Relaxed structures from a DFT study of an O vacancy holding one H in amorphous In-Ga-Zn oxide (In:Ga:Zn = 2:3:1)

They can include metastable forms and reference structures, such as a clean host or a free molecule. Learned potentials proposed many of the starting structures, and made any amorphous part.

A periodic cell (Ga36HIn24O101Zn12, charge +1), relaxed in r2SCAN:
174
Lattice="12.9229 0 0 0 12.9229 0 0 0 12.9229" pbc="T T T"
Zn 12.546 3.503 0.052
O 7.392 8.43 0.111
O 3.573 2.379 0.208
Ga 2.828 4.093 0.267
Zn 6.199 4.514 0.458
O 1.113 4.652 0.483
O 1.673 7.852 0.618
O 8.63 2.722 0.665
Zn 1.291 11.383 0.65
Ga 9.498 4.327 0.783
O 8.051 5.555 0.812
Zn 10.452 11.558 0.855
O 6.312 1.131 1.047
Ga 12.221 8.819 1.002
O 10.509 9.608 1.128
O 5.699 10.989 1.138
O 11.64 2.192 1.232
O 4.524 8.4 1.232
Ga 2.904 9.124 1.161
O 3.771 12.671 1.166
O 1.132 0.305 1.261
Ga 7.081 12.303 1.279
Ga 2.724 1.197 1.439
Zn 4.752 6.598 1.55
O 3.605 5.1 1.643
O 8.885 12.802 1.561
In 6.398 9.128 1.825
Ga 7.316 2.406 1.889
In 1.094 6.204 1.862
O 12.14 7.201 1.864
O 0.211 10.213 1.859
Ga 12.532 0.824 2.047
O 6.102 3.767 2.176
O 11.405 12.348 2.545
O 9.856 4.447 2.628
O 8.148 10.013 2.599
O 2.883 10.281 2.621
O 2.554 2.58 2.656
Zn 7.863 6.092 2.731
Ga 9.67 9.065 2.723
O 6.306 7.21 2.779
Zn 11.368 3.114 2.891
O 12.782 4.543 2.891
In 4.51 11.583 2.911
In 4.186 3.782 3.235
O 6.571 12.426 3.187
In 11.152 6.077 3.294
O 9.387 7.286 3.318
In 9.591 0.319 3.464
O 2.069 7.168 3.456
Ga 12.37 10.809 3.477
O 0.199 1.74 3.592
O 7.961 1.969 3.576
Ga 1.096 3.406 3.72
O 10.901 9.766 3.935
O 5.719 9.906 3.922
Zn 2.266 9.131 3.981
O 4.229 0.363 4.2
Zn 7.418 10.898 4.182
O 10.54 1.998 4.397
In 6.184 1.112 4.481
O 2.494 4.388 4.511
O 4.737 5.87 4.497
O 7.574 5.253 4.617
In 5.503 7.957 4.637
In 8.978 3.499 4.662
O 5.438 3.075 4.791
Ga 2.934 6.249 4.786
O 0.606 9.69 4.841
O 12.378 6.362 4.904
O 12.45 12.04 4.928
O 8.856 12.023 4.955
O 10.18 5.136 5.252
O 3.561 8.346 5.337
Ga 5.958 4.73 5.411
In 12.404 1.282 5.501
O 0.12 3.495 5.577
In 8.774 6.744 5.624
O 8.85 8.815 5.671
O 2.775 11.095 5.902
Ga 0.955 11.392 5.948
In 3.311 0.557 5.977
In 0.426 7.736 5.985
In 10.677 9.876 5.986
Ga 11.868 4.946 6.115
O 1.305 0.437 6.438
O 6.776 0.575 6.399
O 2.14 6.206 6.442
O 6.548 7.695 6.481
O 8.138 3.259 6.625
O 3.274 2.571 6.849
In 1.787 4.063 6.771
Ga 3.247 9.512 6.766
Ga 8.437 12.291 6.751
O 7.036 10.923 6.874
O 5.505 5.029 7.138
O 11.873 8.639 7.135
Ga 7.622 9.155 7.051
O 9.892 11.216 7.327
O 10.965 3.821 7.435
O 12.767 5.877 7.447
O 11.701 1.126 7.454
O 1.695 8.654 7.476
Ga 7.323 1.869 7.607
O 8.799 6.04 7.628
O 0.042 11.079 7.559
Ga 9.224 4.258 7.775
Ga 5.557 11.673 7.763
O 4.139 12.886 7.774
O 4.589 10.066 7.94
O 8.744 0.752 8.045
Ga 5.659 6.595 8.114
Zn 1.962 1.199 8.318
Ga 2.344 6.751 8.288
O 4.04 7.506 8.34
O 0.872 2.808 8.365
In 4.399 3.558 8.408
Ga 12.217 12.541 8.362
Ga 11.973 2.738 8.539
O 8.712 8.985 8.493
Ga 0.109 9.439 8.485
O 2.621 4.839 8.67
O 6.266 2.662 8.841
H 6.642 7.452 9.046
Ga 9.838 10.575 9.107
Ga 12.423 6.027 9.22
O 6.139 12.619 9.237
In 8.901 7.14 9.443
O 0.775 0.047 9.466
O 9.009 3.789 9.538
Ga 9.717 0.804 9.64
O 3.376 1.992 9.623
O 11.449 9.67 9.589
O 10.864 12.269 9.584
Ga 4.399 0.406 9.723
O 5.321 5.249 9.697
O 1.018 7.041 9.651
In 4.3 9.157 9.804
O 12.401 4.341 9.94
O 10.949 6.816 9.948
O 1.458 9.767 9.873
O 8.372 11.187 10.04
O 11.115 1.996 10.058
In 1.612 3.603 10.257
In 7.064 4.036 10.276
Ga 1.606 11.531 10.438
O 3.41 11.856 10.422
Zn 10.584 3.956 10.71
Ga 7.246 12.612 10.747
O 8.434 1.113 10.917
O 7.918 5.939 10.871
Ga 11.074 8.433 10.913
O 3.524 7.637 11.022
Ga 4.338 5.974 11.108
O 9.267 8.499 11.136
O 5.616 10.065 11.072
In 12.463 0.663 11.397
In 1.525 8.253 11.435
O 5.335 0.376 11.467
O 3.08 4.673 11.46
In 7.713 9.869 11.559
O 0.672 2.399 11.702
O 6.108 3.285 11.938
O 0.527 11.821 11.854
O 12.432 8.52 12.102
In 4.458 11.428 12.345
Ga 7.422 6.761 12.405
O 7.551 11.796 12.422
O 10.846 0.003 12.496
O 10.834 4.436 12.521
O 5.573 6.148 12.55
Ga 5.257 1.799 12.586
O 2.676 10.232 12.61
Zn 9.311 1.08 12.771

A periodic cell (Ga36HIn24O101Zn12, charge +1), relaxed in HSE06:
174
Lattice="12.9229 0 0 0 12.9229 0 0 0 12.9229" pbc="T T T"
Zn 12.571 3.513 0.058
O 7.394 8.428 0.12
O 3.596 2.368 0.195
Ga 2.851 4.08 0.257
Zn 6.249 4.501 0.438
O 1.148 4.645 0.503
O 1.732 7.821 0.559
O 8.646 2.728 0.684
Zn 1.296 11.388 0.662
Ga 9.517 4.328 0.79
O 8.078 5.567 0.79
Zn 10.465 11.605 0.869
O 6.33 1.148 1.042
Ga 12.218 8.841 0.995
O 10.518 9.636 1.135
O 5.706 10.989 1.121
O 4.545 8.396 1.2
Ga 2.92 9.107 1.151
O 3.781 12.659 1.168
O 1.155 0.3 1.309
O 11.693 2.203 1.253
Ga 7.076 12.314 1.278
Ga 2.747 1.191 1.428
Zn 4.773 6.599 1.536
O 3.657 5.079 1.613
O 8.879 12.816 1.589
In 1.106 6.228 1.826
In 6.391 9.128 1.826
Ga 7.335 2.406 1.905
O 12.163 7.219 1.855
O 0.211 10.212 1.873
Ga 12.559 0.834 2.082
O 6.124 3.768 2.16
O 2.578 2.582 2.632
O 9.884 4.469 2.628
O 8.14 9.995 2.599
O 2.908 10.245 2.622
O 11.408 12.373 2.557
Zn 7.887 6.129 2.723
Ga 9.676 9.079 2.715
O 6.309 7.22 2.797
Zn 11.39 3.13 2.899
O 12.802 4.569 2.895
In 4.508 11.573 2.894
In 4.199 3.782 3.202
O 6.547 12.433 3.174
In 11.178 6.093 3.281
O 9.424 7.3 3.307
O 2.098 7.154 3.417
In 9.595 0.328 3.479
Ga 12.377 10.809 3.488
O 0.223 1.775 3.61
O 7.963 1.976 3.595
Ga 1.122 3.428 3.693
O 10.871 9.815 3.949
O 5.712 9.889 3.915
Zn 2.265 9.123 4.001
O 4.237 0.311 4.238
Zn 7.403 10.907 4.153
O 10.552 2 4.388
In 6.172 1.109 4.474
O 2.521 4.376 4.492
O 4.729 5.888 4.51
O 7.588 5.258 4.621
In 5.478 7.96 4.648
O 5.447 3.08 4.742
In 9 3.494 4.673
Ga 2.914 6.25 4.785
O 0.592 9.671 4.842
O 12.355 6.382 4.911
O 8.829 12.033 4.95
O 12.551 12.077 4.874
O 10.186 5.13 5.272
Ga 5.955 4.731 5.373
O 3.539 8.322 5.361
In 12.452 1.286 5.499
O 0.134 3.522 5.592
In 8.794 6.705 5.643
O 8.791 8.759 5.697
In 3.324 0.511 6.004
In 0.367 7.754 6.008
In 10.591 9.858 5.979
O 2.763 11.024 5.985
Ga 0.962 11.366 5.957
Ga 11.888 4.966 6.135
O 6.791 0.611 6.376
O 2.074 6.164 6.417
O 1.33 0.429 6.461
O 6.47 7.692 6.541
O 8.182 3.269 6.633
In 1.834 4.01 6.737
Ga 8.374 12.292 6.741
O 3.319 2.547 6.82
Ga 3.22 9.427 6.851
O 6.979 10.913 6.883
O 5.522 4.994 7.108
O 11.809 8.678 7.118
Ga 7.572 9.145 7.07
O 9.789 11.169 7.313
O 11.715 1.141 7.427
O 10.98 3.85 7.456
O 12.7 5.971 7.471
O 1.614 8.625 7.503
O 12.905 11.099 7.53
Ga 7.343 1.887 7.592
O 8.777 6.054 7.659
Ga 9.24 4.276 7.791
Ga 5.507 11.612 7.825
O 4.121 12.848 7.8
O 8.731 0.745 8.038
Ga 5.576 6.586 8.034
O 4.572 10.011 8.009
O 3.953 7.473 8.214
Zn 1.957 1.174 8.337
Ga 2.276 6.707 8.267
O 0.885 2.799 8.352
In 4.411 3.532 8.38
Ga 12.208 12.565 8.358
Ga 11.987 2.74 8.526
O 8.615 8.967 8.537
Ga 0.035 9.482 8.476
O 2.63 4.801 8.634
O 6.284 2.685 8.818
Ga 9.793 10.581 9.102
H 6.317 7.66 9.151
O 6.119 12.602 9.249
Ga 12.43 6.031 9.258
O 0.745 0.044 9.477
In 8.963 7.159 9.465
O 10.832 12.261 9.533
Ga 9.706 0.796 9.63
O 3.392 1.998 9.601
O 9.009 3.822 9.553
O 5.325 5.274 9.648
O 11.373 9.659 9.572
Ga 4.39 0.406 9.746
O 1.058 6.968 9.709
In 4.689 8.896 9.767
O 12.411 4.329 9.923
O 1.302 9.797 9.891
O 11.115 1.982 10.029
O 10.974 6.834 9.998
O 8.36 11.184 10.066
In 1.623 3.598 10.232
In 7.059 4.068 10.243
Ga 1.581 11.53 10.457
O 3.356 11.952 10.502
Zn 10.606 3.922 10.711
O 7.862 6.005 10.811
Ga 7.232 12.606 10.755
O 8.427 1.103 10.902
Ga 11.091 8.464 10.947
O 3.584 7.612 10.962
Ga 4.35 5.937 11.1
O 5.671 10.081 11.089
O 9.286 8.509 11.17
In 12.469 0.685 11.41
O 3.093 4.644 11.443
In 1.582 8.289 11.393
O 5.363 0.372 11.475
In 7.755 9.89 11.613
O 0.674 2.414 11.678
O 6.132 3.29 11.905
O 0.527 11.863 11.883
O 12.466 8.553 12.107
In 4.445 11.41 12.325
Ga 7.425 6.771 12.392
O 7.591 11.818 12.44
O 10.841 0.032 12.479
O 10.842 4.419 12.519
O 5.591 6.129 12.533
Ga 5.286 1.806 12.573
O 2.671 10.225 12.615
Zn 9.276 1.07 12.757

A periodic cell (Ga36HIn24O101Zn12, net moment 1 μB), relaxed in r2SCAN:
174
Lattice="12.9229 0 0 0 12.9229 0 0 0 12.9229" pbc="T T T"
Zn 12.534 3.499 0.089
O 7.447 8.398 0.131
O 3.56 2.38 0.219
Ga 2.827 4.106 0.279
Zn 6.155 4.511 0.475
O 1.106 4.628 0.514
O 1.83 7.745 0.552
O 8.628 2.693 0.67
Zn 1.247 11.35 0.711
Ga 9.477 4.309 0.817
O 7.996 5.491 0.825
Zn 10.45 11.582 0.891
O 6.343 1.096 1.023
Ga 12.146 8.85 1.044
Ga 2.943 9.087 1.148
O 5.731 10.986 1.093
O 11.65 2.163 1.249
O 4.589 8.417 1.171
O 10.472 9.657 1.185
O 3.787 12.691 1.18
O 1.141 0.27 1.349
Ga 7.092 12.275 1.29
Ga 2.714 1.202 1.475
O 3.599 5.127 1.644
Zn 4.758 6.616 1.57
O 8.863 12.806 1.575
Ga 7.307 2.385 1.893
In 1.104 6.218 1.85
O 12.198 7.234 1.891
In 6.431 9.133 1.852
O 0.186 10.196 1.925
Ga 12.534 0.81 2.111
O 6.025 3.681 2.144
O 2.511 2.615 2.649
O 8.144 10.099 2.603
O 2.904 10.27 2.579
O 11.364 12.36 2.58
O 9.847 4.416 2.657
Zn 7.881 6.118 2.76
O 6.303 7.216 2.788
Ga 9.637 9.092 2.834
Zn 11.359 3.114 2.899
O 12.741 4.595 2.911
O 9.441 7.262 2.913
In 4.5 11.589 2.923
In 4.143 3.801 3.244
O 6.519 12.409 3.194
In 11.126 6.118 3.304
In 9.571 0.332 3.482
O 2.02 7.196 3.486
O 0.165 1.804 3.606
O 7.932 1.954 3.588
Ga 12.349 10.78 3.569
Ga 1.052 3.46 3.743
O 5.705 9.902 3.922
Zn 2.289 9.172 3.976
O 10.867 9.797 4.059
O 4.159 0.4 4.172
Zn 7.394 10.868 4.246
O 10.517 1.997 4.424
O 4.694 5.829 4.418
In 6.141 1.106 4.463
O 2.439 4.419 4.522
O 7.534 5.165 4.571
In 8.954 3.501 4.673
In 5.548 7.957 4.672
O 5.385 3.057 4.775
Ga 2.931 6.262 4.777
O 12.617 12.136 4.837
O 0.636 9.695 4.859
O 12.257 6.428 4.985
O 8.661 12.189 5.001
O 10.08 5.162 5.32
O 3.59 8.377 5.313
O 8.774 8.618 5.257
Ga 5.903 4.729 5.388
In 12.407 1.312 5.521
O 0.059 3.526 5.594
In 8.507 6.697 5.833
O 2.812 11.142 5.818
In 0.487 7.778 5.93
Ga 1.005 11.455 5.945
In 3.309 0.762 5.966
Ga 11.775 4.964 6.14
In 10.419 9.433 6.135
O 2.14 6.278 6.438
O 6.489 7.24 6.351
O 1.312 0.502 6.458
O 6.246 0.62 6.498
O 8.088 3.152 6.641
Ga 3.29 9.587 6.717
In 1.681 4.157 6.841
Ga 8.627 12.179 6.821
O 3.213 2.695 6.852
O 5.442 4.892 7.131
O 7.105 11.065 7.07
O 11.963 8.558 7.207
O 10.101 11.165 7.28
O 11.669 1.107 7.471
O 10.924 3.778 7.468
O 12.824 5.715 7.479
O 1.773 8.697 7.469
Ga 7.167 1.805 7.602
O 0.135 11.101 7.572
Ga 5.478 11.975 7.605
Ga 9.171 4.124 7.82
O 8.747 5.907 7.763
O 3.872 0.06 7.879
O 4.592 10.255 7.863
O 8.652 0.716 7.99
Ga 5.718 6.528 7.975
O 4.145 7.534 8.232
O 9.035 8.92 8.235
Zn 1.938 1.15 8.345
Ga 2.409 6.834 8.287
O 0.867 2.791 8.409
In 4.355 3.576 8.435
Ga 7.384 9.786 8.411
Ga 12.195 12.509 8.354
Ga 0.213 9.443 8.475
Ga 11.974 2.728 8.56
O 2.601 4.913 8.704
O 6.225 2.654 8.893
H 6.728 7.368 8.966
Ga 10.006 10.547 9.106
Ga 12.478 6.028 9.235
O 6.035 12.692 9.226
In 8.958 7.146 9.442
O 0.692 0.056 9.522
Ga 9.672 0.851 9.586
O 8.989 3.682 9.601
O 1.03 7.123 9.617
O 11.586 9.71 9.632
O 10.778 12.27 9.558
O 3.326 2.085 9.7
O 5.332 5.261 9.694
In 4.615 9.108 9.659
Ga 4.31 0.47 9.785
O 8.229 10.967 9.767
O 1.47 9.817 9.893
O 12.4 4.352 9.989
O 11.003 6.846 9.959
O 11.094 1.98 10.063
In 1.622 3.593 10.289
In 7.045 4.059 10.284
Ga 1.55 11.553 10.493
O 3.318 12.01 10.568
Zn 10.584 3.948 10.739
Ga 7.102 12.637 10.747
O 8.387 1.042 10.863
O 7.968 5.96 10.887
O 3.606 7.69 10.886
Ga 11.161 8.453 10.925
O 9.332 8.635 11.031
Ga 4.339 6.002 11.087
O 5.647 10.153 11.1
In 12.436 0.679 11.445
In 1.614 8.322 11.425
O 5.347 0.388 11.495
O 3.07 4.718 11.481
In 7.736 9.871 11.644
O 0.655 2.398 11.733
O 6.103 3.284 11.948
O 0.478 11.826 11.924
O 12.481 8.542 12.155
Ga 7.413 6.721 12.435
In 4.393 11.436 12.37
O 7.651 11.811 12.355
O 5.567 6.15 12.541
O 10.789 12.908 12.469
Ga 5.252 1.81 12.622
O 10.816 4.427 12.552
O 2.632 10.215 12.627
Zn 9.249 1.046 12.745

A periodic cell (Ga36HIn24O101Zn12, net moment 1 μB), relaxed in HSE06:
174
Lattice="12.9229 0 0 0 12.9229 0 0 0 12.9229" pbc="T T T"
Zn 12.542 3.518 0.095
O 7.421 8.399 0.118
O 3.568 2.382 0.215
Ga 2.834 4.107 0.279
Zn 6.187 4.494 0.459
O 1.122 4.635 0.543
O 1.833 7.76 0.535
O 8.639 2.694 0.701
Zn 1.261 11.37 0.723
Ga 9.481 4.312 0.828
O 8.002 5.495 0.818
Zn 10.471 11.616 0.897
O 6.36 1.097 1.003
Ga 12.157 8.863 1.037
Ga 2.95 9.093 1.142
O 5.728 10.988 1.091
O 4.587 8.414 1.176
O 10.49 9.681 1.173
O 3.791 12.693 1.187
O 11.687 2.185 1.276
Ga 7.086 12.277 1.281
O 1.151 0.286 1.37
Ga 2.727 1.209 1.474
O 3.623 5.116 1.632
Zn 4.772 6.614 1.563
O 8.857 12.803 1.584
In 1.109 6.241 1.841
In 6.422 9.133 1.844
Ga 7.308 2.374 1.905
O 12.214 7.252 1.892
O 0.182 10.213 1.926
Ga 12.55 0.829 2.138
O 6.019 3.66 2.126
O 8.136 10.077 2.594
O 2.917 10.258 2.585
O 11.365 12.391 2.592
O 2.53 2.614 2.652
O 9.862 4.442 2.661
Zn 7.902 6.144 2.764
O 6.31 7.225 2.791
Ga 9.65 9.103 2.8
Zn 11.368 3.137 2.915
O 12.752 4.614 2.93
O 9.472 7.276 2.87
In 4.497 11.59 2.917
In 4.15 3.806 3.233
O 6.502 12.426 3.18
In 11.139 6.138 3.3
In 9.569 0.343 3.483
O 2.039 7.188 3.467
O 0.188 1.819 3.631
O 7.927 1.956 3.602
Ga 12.352 10.778 3.572
Ga 1.066 3.474 3.738
O 5.703 9.899 3.91
Zn 2.29 9.173 3.993
O 10.848 9.827 4.046
O 4.171 0.369 4.211
Zn 7.385 10.889 4.205
O 10.52 1.998 4.414
O 4.69 5.83 4.412
In 6.137 1.104 4.474
O 2.451 4.416 4.52
O 7.539 5.159 4.576
In 8.959 3.499 4.682
In 5.543 7.961 4.661
O 5.388 3.059 4.753
Ga 2.927 6.262 4.773
O 12.65 12.138 4.823
O 0.619 9.671 4.861
O 12.226 6.445 4.996
O 8.648 12.2 4.99
O 10.072 5.147 5.345
O 3.594 8.364 5.322
O 8.817 8.55 5.276
Ga 5.897 4.732 5.373
In 12.428 1.311 5.521
O 0.064 3.541 5.61
O 2.795 11.095 5.835
In 8.498 6.665 5.868
Ga 1.007 11.444 5.949
In 3.308 0.774 5.975
In 0.467 7.77 5.952
Ga 11.773 4.97 6.149
In 10.424 9.43 6.108
O 6.476 7.23 6.328
O 2.119 6.273 6.427
O 1.325 0.497 6.46
O 6.27 0.616 6.496
O 8.113 3.146 6.648
Ga 3.281 9.557 6.74
O 3.216 2.698 6.846
In 1.687 4.151 6.835
Ga 8.597 12.174 6.809
O 5.439 4.885 7.118
O 7.084 11.057 7.082
O 11.953 8.585 7.2
O 10.05 11.13 7.259
O 11.689 1.111 7.457
O 10.929 3.791 7.49
O 12.806 5.749 7.484
O 1.751 8.682 7.485
Ga 7.177 1.806 7.596
O 0.12 11.112 7.567
Ga 5.467 11.958 7.619
Ga 9.175 4.123 7.833
O 8.735 5.901 7.792
O 3.883 0.055 7.866
Ga 5.694 6.526 7.942
O 4.575 10.238 7.888
O 8.65 0.705 7.986
O 4.121 7.521 8.223
Ga 2.39 6.82 8.282
O 9.004 8.902 8.269
Zn 1.932 1.15 8.352
O 0.868 2.796 8.411
In 4.356 3.571 8.425
Ga 7.379 9.79 8.426
Ga 12.201 12.523 8.36
Ga 0.192 9.463 8.473
Ga 11.978 2.728 8.556
O 2.597 4.899 8.686
O 6.228 2.665 8.871
H 6.672 7.366 8.963
Ga 9.992 10.537 9.084
Ga 12.476 6.029 9.245
O 6.023 12.683 9.235
O 0.687 0.054 9.53
In 8.97 7.142 9.461
O 10.768 12.258 9.521
Ga 9.671 0.833 9.58
O 8.976 3.689 9.611
O 1.046 7.09 9.642
O 11.561 9.704 9.626
O 3.331 2.079 9.683
O 5.311 5.24 9.692
In 4.664 9.063 9.655
Ga 4.305 0.463 9.785
O 8.227 10.961 9.772
O 1.423 9.82 9.911
O 11.093 1.966 10.044
O 12.402 4.351 9.984
O 11.007 6.854 9.971
In 1.621 3.598 10.277
In 7.03 4.07 10.264
Ga 1.547 11.552 10.509
O 3.307 12.021 10.578
Zn 10.587 3.935 10.736
Ga 7.097 12.629 10.748
O 8.392 1.017 10.857
O 7.936 5.978 10.873
O 3.615 7.686 10.88
Ga 11.154 8.462 10.933
Ga 4.334 5.99 11.084
O 9.327 8.627 11.055
O 5.647 10.145 11.097
In 1.616 8.312 11.412
O 5.342 0.385 11.496
In 12.449 0.698 11.454
O 3.054 4.715 11.477
In 7.732 9.867 11.641
O 0.649 2.418 11.718
O 6.126 3.271 11.932
O 0.49 11.86 11.937
O 12.482 8.548 12.152
Ga 7.404 6.72 12.434
In 4.398 11.435 12.364
O 7.643 11.798 12.351
O 10.801 0.02 12.466
O 5.566 6.134 12.537
Ga 5.259 1.812 12.615
O 10.807 4.413 12.552
O 2.643 10.233 12.636
Zn 9.235 1.049 12.74

A periodic cell (Ga36HIn24O101Zn12, charge -1), relaxed in r2SCAN:
174
Lattice="12.9229 0 0 0 12.9229 0 0 0 12.9229" pbc="T T T"
Zn 12.542 3.456 0.073
O 3.561 2.398 0.269
Ga 2.84 4.122 0.326
Zn 6.235 4.528 0.499
O 1.108 4.573 0.602
O 8.588 2.733 0.663
O 1.712 7.792 0.659
Zn 1.234 11.354 0.688
Ga 9.505 4.316 0.793
O 8.044 5.544 0.812
Zn 10.43 11.556 0.856
Ga 12.219 8.792 1.007
O 6.301 1.119 1.07
O 10.527 9.61 1.07
O 5.663 10.987 1.103
O 1.086 0.307 1.224
O 4.541 8.357 1.214
Ga 2.919 9.094 1.187
O 3.736 12.684 1.249
O 11.569 2.177 1.253
Ga 7.073 12.266 1.268
Ga 2.679 1.202 1.484
Zn 4.787 6.565 1.619
O 8.861 12.814 1.561
O 3.582 5.118 1.727
In 6.407 9.132 1.771
Ga 7.292 2.401 1.906
O 12.187 7.194 1.902
O 0.172 10.188 1.879
Ga 12.478 0.798 2.041
In 1.12 6.177 1.954
O 6.077 3.756 2.193
O 8.158 10.088 2.448
O 9.845 4.459 2.628
O 2.895 10.288 2.596
O 11.349 12.325 2.568
O 6.379 7.187 2.731
Ga 9.664 9.099 2.662
O 2.584 2.525 2.756
Zn 7.943 6.051 2.829
Zn 11.354 3.117 2.929
O 12.771 4.552 2.97
In 4.509 11.591 2.971
O 9.44 7.307 3.056
O 6.577 12.338 3.169
In 4.215 3.749 3.308
In 11.136 6.081 3.324
In 9.573 0.31 3.478
O 0.175 1.777 3.523
O 7.955 1.954 3.559
O 1.955 7.178 3.636
Ga 12.359 10.694 3.556
Ga 1.11 3.41 3.762
O 5.675 9.837 3.817
O 10.807 9.763 4.004
Zn 2.443 9.262 4.098
Zn 7.444 10.817 4.165
O 4.314 0.359 4.297
O 10.557 1.947 4.411
O 2.506 4.408 4.499
O 4.797 5.819 4.483
In 6.347 0.954 4.579
In 5.622 7.904 4.607
O 7.625 5.205 4.712
O 0.63 9.642 4.746
O 5.504 3.013 4.836
In 8.931 3.379 4.762
Ga 3.006 6.234 4.839
O 12.697 12.065 4.789
O 12.258 6.293 5.028
O 8.434 12.611 5.113
O 10.21 4.891 5.292
O 3.674 8.229 5.341
In 12.487 1.189 5.422
O 8.325 9.621 5.403
Ga 5.992 4.683 5.483
O 0.158 3.386 5.622
In 0.527 7.746 5.725
O 2.871 10.858 5.705
In 9.011 6.657 5.82
Ga 1.138 11.431 5.877
In 3.572 1.031 6.07
In 10.339 9.251 6.072
Ga 11.846 4.792 6.16
O 1.507 0.473 6.261
O 2.12 6.204 6.458
O 5.961 0.71 6.635
O 6.393 7.855 6.582
O 8.061 3.047 6.705
Ga 3.382 9.421 6.769
O 3.379 2.914 6.882
In 1.673 4.112 6.949
Ga 8.632 12.113 6.864
Ga 7.416 9.347 6.98
O 12.002 8.462 7.068
O 6.996 11.154 7.15
O 5.497 5.16 7.17
O 10.136 11.1 7.304
O 11.723 0.843 7.355
O 1.763 8.618 7.383
O 10.928 3.606 7.51
O 0.258 11.019 7.491
O 12.838 5.494 7.553
Ga 7.092 1.726 7.729
O 8.688 5.785 7.786
Ga 5.391 11.963 7.763
Ga 9.169 4.015 7.884
O 3.672 0.075 8.003
O 4.554 10.256 7.955
O 8.605 0.659 8.056
Ga 5.674 6.753 8.107
O 8.822 8.94 8.149
Zn 1.733 0.806 8.224
Ga 2.333 6.818 8.271
O 4.022 7.643 8.324
Ga 0.238 9.312 8.334
Ga 11.956 12.152 8.268
Ga 11.969 2.396 8.413
O 0.871 2.596 8.439
In 4.406 3.755 8.535
O 2.558 4.942 8.787
O 6.272 2.823 8.909
H 6.686 7.541 9.099
O 5.962 0.009 9.233
Ga 9.712 10.423 9.209
Ga 12.467 5.978 9.272
In 8.914 7.178 9.342
O 0.923 7.231 9.548
O 11.703 9.73 9.472
O 0.529 12.781 9.464
O 10.66 12.13 9.607
Ga 9.617 0.74 9.667
O 9.043 3.673 9.689
O 3.437 2.287 9.84
O 5.351 5.379 9.758
In 4.062 9.319 9.805
Ga 4.219 0.606 9.859
O 10.959 6.879 9.877
O 1.795 9.755 9.867
O 8.082 11.184 9.857
O 11.108 1.869 9.994
O 12.554 4.42 10.202
In 1.635 3.499 10.322
In 7.106 4.137 10.326
Ga 1.515 11.487 10.476
O 3.217 12.14 10.649
Zn 10.718 3.853 10.699
O 9.43 8.996 10.712
Ga 7.09 12.663 10.733
Ga 11.228 8.511 10.768
O 8.361 1.092 10.93
O 8 6.06 10.877
O 3.511 7.655 11.019
O 5.448 10.187 11.051
Ga 4.322 6.018 11.165
In 12.427 0.575 11.387
O 5.303 0.415 11.542
O 3.054 4.744 11.542
In 1.555 8.248 11.479
In 7.558 9.93 11.465
O 0.633 2.289 11.745
O 0.394 11.668 11.883
O 6.104 3.333 11.959
O 12.46 8.488 12.092
Ga 7.405 6.753 12.438
In 4.352 11.503 12.412
O 7.539 11.814 12.382
O 10.834 4.392 12.523
O 10.782 12.918 12.474
Ga 5.255 1.855 12.635
O 5.584 6.165 12.589
O 2.627 10.205 12.651
Zn 9.26 1.083 12.786
O 7.459 8.474 12.914
